Relaxed structures: Fm-3m Au(100) on P63/mmc YSF(10-10)

8 cells of Au(100) on 1 of YSF(10-10), with [001] along [1-210]; the film is strained by +1.6% and −2.1% in the plane and +0.4% along its normal. The learned potential PET-MAD placed the film on the substrate, for up to three pairs of terminations. DFT then relaxed up to 6 Å on each side of the interface, with the rest of the substrate held and the rest of the film rigid, and the same atoms of each slab alone.

The interface (Au48F24S24Y24), relaxed in r2SCAN+rVV10:
120
Lattice="4.0266 0 0 0 16.708 0 0 0 46.08" pbc="T T F"
F 2.008 4.375 6.523
S 0.001 1.467 7.08
Y 4.019 4.144 7.434
S 0.004 6.968 7.384
Y 2.014 0.692 8.603
Y 2.016 8.198 8.583
F 2.014 12.564 8.632
F 2.017 3.252 8.784
S 0.004 15.524 9.509
F 0.003 4.552 9.598
S 0 9.873 9.608
Y 4.026 12.713 9.766
Y 2.012 4.185 10.888
S 2.015 6.934 10.926
F 2.017 13.079 10.978
S 2.013 1.499 11.155
F 4.025 4.122 11.959
Y 0.002 8.441 12
F 0.002 12.199 11.974
Y 0.001 16.642 12.013
F 2.013 4.177 13.195
S 2.013 9.796 13.195
Y 2.013 12.531 13.195
S 2.013 15.266 13.195
S 0 1.442 14.357
Y 0 4.177 14.357
S 0 6.912 14.357
F 0 12.531 14.357
Y 2.013 0 15.52
F 2.013 4.177 15.52
Y 2.013 8.354 15.52
F 2.013 12.531 15.52
F 0 4.177 16.682
S 0 9.796 16.682
Y 0 12.531 16.682
S 0 15.266 16.682
S 2.013 1.442 17.845
Y 2.013 4.177 17.845
S 2.013 6.912 17.845
F 2.013 12.531 17.845
Y 0 0 19.007
F 0 4.177 19.007
Y 0 8.354 19.007
F 0 12.531 19.007
F 2.013 4.177 20.169
S 2.013 9.796 20.169
Y 2.013 12.531 20.169
S 2.013 15.266 20.169
S 0 1.442 21.332
Y 0 4.177 21.332
S 0 6.912 21.332
F 0 12.531 21.332
Y 2.019 0.036 22.546
F 2.014 3.852 22.535
Y 2.01 8.341 22.536
F 2.011 12.231 22.489
F 0.003 4.668 23.548
Y 4.018 12.553 23.564
S 4.021 9.733 23.68
S 0.011 15.344 23.739
F 1.994 13.06 24.687
S 2.036 1.551 24.84
Y 2.023 4.255 24.763
S 2 6.97 24.979
F 3.998 11.897 25.649
F 0.013 4.085 25.87
Y 0.022 0.212 26.11
Y 4.004 8.417 26.103
Y 2.007 12.638 26.825
S 2.056 15.382 26.937
S 2 9.899 27.169
F 4.016 13.235 27.552
Au 0.889 0.863 29.028
Au 2.964 2.774 29.019
Au 1.008 4.713 29.041
Au 3.03 6.642 28.983
Au 0.965 8.632 29.107
Au 2.904 15.527 29.239
Au 3.116 10.98 29.445
Au 1.208 13.043 29.72
Au 0.982 2.71 31.216
Au 2.997 4.731 31.195
Au 1.004 6.751 31.189
Au 3.054 8.76 31.236
Au 2.98 0.7 31.281
Au 0.908 15.357 31.259
Au 1.048 10.811 31.401
Au 3.135 13.132 31.517
Au 3.015 2.692 33.333
Au 1.008 4.74 33.31
Au 3.026 6.761 33.329
Au 0.994 0.623 33.356
Au 1.03 8.813 33.357
Au 3.044 10.937 33.389
Au 1.056 13.095 33.426
Au 2.992 15.245 33.353
Au 3.03 0.549 35.427
Au 1.017 2.638 35.427
Au 3.03 4.726 35.427
Au 1.017 6.815 35.427
Au 3.03 8.903 35.427
Au 1.017 10.992 35.427
Au 3.03 13.081 35.427
Au 1.017 15.169 35.427
Au 1.013 0.542 37.506
Au 3.027 2.63 37.506
Au 1.013 4.719 37.506
Au 3.027 6.807 37.506
Au 1.013 8.896 37.506
Au 3.027 10.984 37.506
Au 1.013 13.073 37.506
Au 3.027 15.161 37.506
Au 3.027 0.543 39.555
Au 1.014 2.631 39.555
Au 3.027 4.72 39.555
Au 1.014 6.808 39.555
Au 3.027 8.897 39.555
Au 1.014 10.985 39.555
Au 3.027 13.074 39.555
Au 1.014 15.162 39.555

The strained slab of Fm-3m Au(100) alone (Au48), relaxed in r2SCAN+rVV10:
48
Lattice="4.0266 0 0 0 16.708 0 0 0 24" pbc="T T F"
Au 1.014 0.55 6.894
Au 3.028 2.638 6.896
Au 1.015 4.727 6.895
Au 3.028 6.816 6.894
Au 1.014 8.905 6.893
Au 3.028 10.993 6.893
Au 1.015 13.082 6.893
Au 3.028 15.17 6.894
Au 3.025 0.548 8.917
Au 1.013 2.639 8.918
Au 3.027 4.728 8.918
Au 1.014 6.816 8.917
Au 3.027 8.905 8.917
Au 1.014 10.993 8.916
Au 3.027 13.081 8.916
Au 1.013 15.169 8.918
Au 1.011 0.551 10.961
Au 3.025 2.639 10.962
Au 1.012 4.728 10.962
Au 3.026 6.817 10.962
Au 1.013 8.905 10.962
Au 3.026 10.994 10.961
Au 1.012 13.081 10.961
Au 3.025 15.17 10.963
Au 3.025 0.552 13.037
Au 1.011 2.64 13.037
Au 3.025 4.729 13.037
Au 1.011 6.817 13.037
Au 3.025 8.906 13.037
Au 1.011 10.994 13.037
Au 3.025 13.083 13.037
Au 1.011 15.171 13.037
Au 1.008 0.544 15.115
Au 3.021 2.632 15.115
Au 1.008 4.721 15.115
Au 3.021 6.809 15.115
Au 1.008 8.898 15.115
Au 3.021 10.986 15.115
Au 1.008 13.075 15.115
Au 3.021 15.163 15.115
Au 3.022 0.545 17.165
Au 1.008 2.633 17.165
Au 3.022 4.722 17.165
Au 1.008 6.81 17.165
Au 3.022 8.899 17.165
Au 1.008 10.987 17.165
Au 3.022 13.076 17.165
Au 1.008 15.164 17.165
